Relaxed point defects in WMo2Te6 (Cm)

Each is one defect in a periodic cell, named by the atoms that it adds and removes. Nearby atoms may have rearranged, and its site needn't be the most stable one. Unless it was free, the lattice is the bulk crystal's, which may come from another functional.

W in place of one Te atom (Mo12Te35W7, charge +1, atomic moments summing to 0.8 μB), relaxed in r2SCAN+rVV10:
54
Lattice="0 -10.6394 0 -9.215 -5.3197 -0.0016 4.0943 0 -14.2395" pbc="T T T"
Mo 1.042 -8.897 -14.233
Mo -2.054 -7.111 -14.238
Mo -2.034 -3.575 -14.238
Mo 1.028 -1.792 -14.235
Te -3.063 -12.425 -12.464
Te 0.001 -10.658 -12.45
Te -3.066 -8.882 -12.452
Te 0.008 -7.105 -12.458
Te 3.081 -5.334 -12.451
Te 3.092 -1.769 -12.454
Te 3.09 -8.895 -12.439
Te -3.084 -5.333 -12.446
Te 0.009 -3.56 -12.445
Te -2.044 -10.615 -8.987
Te 1.072 -8.88 -8.969
Te 1.044 -5.308 -8.985
Te -2.057 -3.551 -8.956
Te 1.061 -1.738 -8.951
Te -5.11 -12.438 -8.943
Te -5.115 -8.813 -8.95
Te -2.059 -7.036 -8.947
W -5.081 -5.303 -8.701
Mo -1.034 -12.382 -7.166
W -4.064 -10.62 -7.172
Mo -1.023 -8.873 -7.175
Mo 2.033 -7.072 -7.166
Mo -4.139 -6.982 -7.16
W -7.03 -5.301 -7.181
W -0.967 -5.297 -7.164
Mo -4.129 -3.633 -7.156
Mo 2.043 -3.561 -7.165
Te -5.123 -12.384 -5.368
Te -2.041 -10.616 -5.367
Te -5.126 -8.859 -5.371
Te 1.029 -8.85 -5.359
Te -2.005 -7.062 -5.377
Te -2.013 -3.541 -5.365
Te 1.042 -1.762 -5.377
Te 1.048 -5.316 -5.343
Te -5.108 -5.305 -5.208
Te -7.156 -12.429 -1.788
Te -4.084 -10.654 -1.796
Te -7.158 -8.878 -1.801
Te -1.019 -8.878 -1.803
Te -4.081 -7.111 -1.776
Te -7.158 -5.334 -1.797
Te -1.014 -5.333 -1.795
Te -4.082 -3.556 -1.795
Te -1.015 -1.786 -1.793
W -6.134 -10.65 -0.007
Mo -9.203 -8.886 -0.002
Mo -0.002 -7.118 0
W -9.206 -5.327 -0.017
W -3.06 -5.328 -0.001

W in place of one Te atom (Mo12Te35W7, charge -1, atomic moments summing to 0.7 μB), relaxed in r2SCAN+rVV10:
54
Lattice="0 -10.6394 0 -9.215 -5.3197 -0.0016 4.0943 0 -14.2395" pbc="T T T"
W -2.046 -10.638 -14.238
W 1.027 -5.316 -14.236
Mo -2.046 -3.552 -14.236
Te -0.001 -7.094 -12.459
Te 3.076 -1.768 -12.456
Te -3.084 -12.41 -12.448
Te -0.002 -10.637 -12.444
Te -3.072 -8.867 -12.441
Te 3.073 -8.861 -12.44
Te -3.074 -5.319 -12.445
Te 3.075 -5.333 -12.438
Te 0.004 -3.542 -12.447
Te -2.079 -10.693 -8.982
Te -5.138 -8.912 -8.995
Te 1.095 -8.767 -9.02
Te 1.028 -5.261 -8.981
Te -5.07 -5.189 -8.999
Te -1.984 -3.519 -9.005
Te 1.054 -1.731 -8.979
Te -2.011 -7.036 -8.932
W -5.417 -12.95 -8.331
W -4.18 -10.771 -7.285
W 2.061 -10.584 -7.225
Mo -0.987 -8.866 -7.202
Mo -4.103 -7.066 -7.203
Mo 2.023 -3.524 -7.177
Mo -0.979 -1.821 -7.177
Mo 1.843 -6.927 -7.053
W -0.98 -5.233 -7.122
Mo -3.798 -3.615 -7.055
Te -2.099 -10.65 -5.47
Te -5.085 -8.906 -5.458
Te -5.158 -12.487 -5.428
Te 1 -8.872 -5.354
Te -2.042 -7.087 -5.427
Te -5.109 -5.321 -5.378
Te 1.072 -1.702 -5.404
Te 0.999 -5.177 -5.233
Te -1.894 -3.503 -5.21
Te -7.162 -12.41 -1.788
Te -4.1 -10.639 -1.803
Te -7.162 -8.862 -1.791
Te -1.026 -8.87 -1.805
Te -4.094 -7.089 -1.788
Te -7.164 -5.313 -1.794
Te -1.028 -5.324 -1.792
Te -4.095 -3.546 -1.795
Te -1.016 -1.761 -1.781
W -9.21 -15.948 -0.002
Mo -3.079 -12.412 -0.004
Mo -9.212 -8.88 -0.001
Mo -3.067 -8.881 -0.004
Mo -6.152 -7.095 0
Mo -0.009 -7.103 -0.007

Mo in place of one Te atom (Mo13Te35W6, charge -2), relaxed in r2SCAN+rVV10:
54
Lattice="0 -10.6394 0 -9.215 -5.3197 -0.0016 4.0943 0 -14.2395" pbc="T T T"
W 1.036 -5.322 -14.235
Mo -2.05 -3.561 -14.238
Te 0 -7.104 -12.462
Te 3.073 -1.777 -12.466
Te -3.085 -12.418 -12.446
Te -0.003 -10.645 -12.44
Te -3.07 -8.877 -12.445
Te 3.071 -8.869 -12.428
Te -3.079 -5.328 -12.444
Te 3.074 -5.346 -12.427
Te 0.002 -3.549 -12.448
Te 1.084 -8.772 -9.055
Te -2.089 -10.679 -8.969
Te -5.13 -8.915 -8.983
Te 1.022 -5.262 -8.98
Te -5.077 -5.2 -9.041
Te -1.999 -3.512 -9.004
Te 1.044 -1.737 -8.96
Te -2.016 -7.038 -8.935
Mo -5.476 -13.035 -8.333
W -4.179 -10.762 -7.252
W 2.07 -10.563 -7.245
Mo -0.987 -8.845 -7.192
Mo -4.089 -7.057 -7.194
Mo 2.034 -3.538 -7.171
Mo -1.007 -1.809 -7.169
Mo 1.868 -6.918 -7.06
W -0.996 -5.239 -7.118
Mo -3.818 -3.58 -7.06
Te -5.157 -12.468 -5.408
Te -2.096 -10.628 -5.45
Te -5.08 -8.893 -5.442
Te 1.009 -8.858 -5.359
Te -2.046 -7.084 -5.409
Te -5.107 -5.305 -5.385
Te 1.073 -1.691 -5.424
Te 0.992 -5.177 -5.231
Te -1.909 -3.501 -5.208
Te -7.165 -12.421 -1.791
Te -4.101 -10.649 -1.82
Te -7.161 -8.872 -1.794
Te -1.028 -8.874 -1.814
Te -4.093 -7.096 -1.783
Te -7.168 -5.323 -1.799
Te -1.029 -5.337 -1.795
Te -4.098 -3.558 -1.797
Te -1.019 -1.771 -1.78
W -9.213 -15.949 -0.005
Mo -3.09 -12.415 -0.01
W -6.131 -10.649 -0.005
Mo -9.212 -8.898 -0.004
Mo -3.064 -8.897 -0.006
Mo -6.155 -7.103 -0.001
Mo -0.011 -7.114 -0.005

Mo in place of one Te atom (Mo13Te35W6, charge +1, atomic moments summing to 0.8 μB), loosely relaxed in r2SCAN+rVV10:
54
Lattice="0 -10.6394 0 -9.215 -5.3197 -0.0016 4.0943 0 -14.2395" pbc="T T T"
Mo 1.03 -8.879 -14.237
Mo -2.047 -3.559 -14.239
Mo 1.019 -1.776 -14.236
Te -3.074 -12.413 -12.461
Te -0.007 -10.641 -12.453
Te -3.075 -8.868 -12.452
Te -0.003 -7.093 -12.457
Te 3.071 -5.32 -12.45
Te 3.081 -1.752 -12.453
Te 3.079 -8.88 -12.446
Te -3.096 -5.319 -12.45
Te -0.002 -3.545 -12.448
Te -2.065 -10.628 -8.989
Te 1.069 -8.905 -8.961
Te 1.033 -5.321 -8.985
Te -5.13 -12.473 -8.921
Te -5.14 -8.814 -8.928
Te -2.085 -7.034 -8.932
Te -2.073 -3.57 -8.943
Te 1.045 -1.746 -8.936
Mo -5.041 -5.339 -8.785
Mo -1.064 -12.385 -7.156
W -4.078 -10.634 -7.167
Mo -1.042 -8.889 -7.177
Mo 2.006 -7.081 -7.158
W -7.028 -5.315 -7.176
W -0.965 -5.305 -7.155
Mo 2.014 -3.58 -7.154
Mo -4.171 -6.959 -7.142
Mo -4.149 -3.687 -7.145
Te -5.133 -12.412 -5.376
Te -2.062 -10.623 -5.362
Te -5.142 -8.868 -5.376
Te 1.014 -8.878 -5.364
Te -2.02 -7.073 -5.382
Te -2.03 -3.549 -5.369
Te 1.021 -1.762 -5.387
Te 1.037 -5.333 -5.322
Te -5.132 -5.312 -5.192
Te -7.168 -12.414 -1.788
Te -4.097 -10.639 -1.796
Te -7.169 -8.863 -1.801
Te -1.029 -8.859 -1.806
Te -4.093 -7.095 -1.781
Te -7.168 -5.319 -1.799
Te -1.026 -5.317 -1.792
Te -4.092 -3.54 -1.791
Te -1.026 -1.772 -1.795
W -6.146 -10.638 -0.006
W -0.003 -10.632 -0.02
Mo -9.213 -8.869 -0.001
Mo -6.157 -7.097 0
Mo -0.011 -7.102 0
W -3.072 -5.315 0

Mo in place of one Te atom (Mo13Te35W6, charge -1, atomic moments summing to 0.8 μB), relaxed in r2SCAN+rVV10:
54
Lattice="0 -10.6394 0 -9.215 -5.3197 -0.0016 4.0943 0 -14.2395" pbc="T T T"
Te -3.08 -12.41 -12.458
Te 0.003 -7.094 -12.465
Te 0.008 -3.542 -12.454
Te 3.078 -1.77 -12.463
Te 0 -10.639 -12.45
Te -3.069 -8.868 -12.446
Te 3.077 -8.859 -12.447
Te -3.07 -5.32 -12.45
Te 3.078 -5.333 -12.446
Te -2.098 -10.694 -8.97
Te -5.14 -8.926 -8.983
Te 1.073 -8.775 -9.014
Te 1.021 -5.262 -8.985
Te -5.073 -5.215 -8.998
Te -1.996 -3.52 -9.003
Te 1.041 -1.74 -8.96
Te -2.019 -7.042 -8.919
Mo -5.45 -13 -8.345
W -4.178 -10.759 -7.248
W 2.063 -10.581 -7.228
Mo -0.997 -8.871 -7.189
Mo -4.111 -7.075 -7.19
Mo 2.025 -3.543 -7.167
Mo -1.008 -1.817 -7.166
Mo 1.848 -6.919 -7.06
W -0.986 -5.235 -7.115
Mo -3.813 -3.611 -7.059
Te -5.163 -12.486 -5.43
Te -2.104 -10.646 -5.445
Te -5.091 -8.907 -5.435
Te 1.004 -8.867 -5.357
Te -2.049 -7.088 -5.416
Te -5.114 -5.32 -5.376
Te 1.064 -1.704 -5.412
Te 0.99 -5.189 -5.227
Te -1.913 -3.509 -5.208
Te -7.159 -12.411 -1.794
Te -4.096 -10.64 -1.811
Te -7.16 -8.861 -1.799
Te -1.024 -8.871 -1.812
Te -4.092 -7.09 -1.792
Te -7.163 -5.315 -1.8
Te -1.026 -5.323 -1.799
Te -4.092 -3.547 -1.803
Te -1.013 -1.762 -1.786
W -9.207 -15.948 -0.007
Mo -3.078 -12.413 -0.012
W -6.136 -10.637 -0.007
Mo -9.208 -8.881 -0.007
Mo -3.063 -8.882 -0.009
Mo -6.151 -7.096 -0.005
Mo -0.007 -7.103 -0.016
W -3.064 -5.316 -0.004
Mo -6.136 -3.554 -0.004
